Relaxed point defects in Ni4As3Ge (P63/mmc)

Each is one defect in a periodic cell, named by the atoms that it adds and removes. Nearby atoms may have rearranged, and its site needn't be the most stable one. Unless it was free, the lattice is the bulk crystal's, which may come from another functional.

One interstitial H atom (As6Ge2HNi8), relaxed in r2SCAN+rVV10 with the lattice free:
17
Lattice="0.0412 -0.0238 -5.0086 -3.5587 -6.1641 0 -3.6608 6.2229 0.0592" pbc="T T T"
Ni -7.105 -0.016 -4.916
Ge -3.569 2.051 -3.898
As -3.519 -4.124 -3.75
As -1.755 -1.068 -3.75
As -5.413 -0.994 -3.494
Ni -0.063 0.027 -2.466
Ni -3.519 0.098 -2.496
Ni -5.268 3.032 -2.498
Ni -1.852 2.984 -2.496
Ge -3.474 -2.113 -1.5
As -5.363 1.049 -1.176
As -3.598 4.106 -1.176
As -1.788 1.023 -1.126
Ni -1.807 -3.075 -0.045
Ni -5.288 -3 0.007
H -4.466 -1.54 -0.038
Ni -3.613 -0.098 0.007
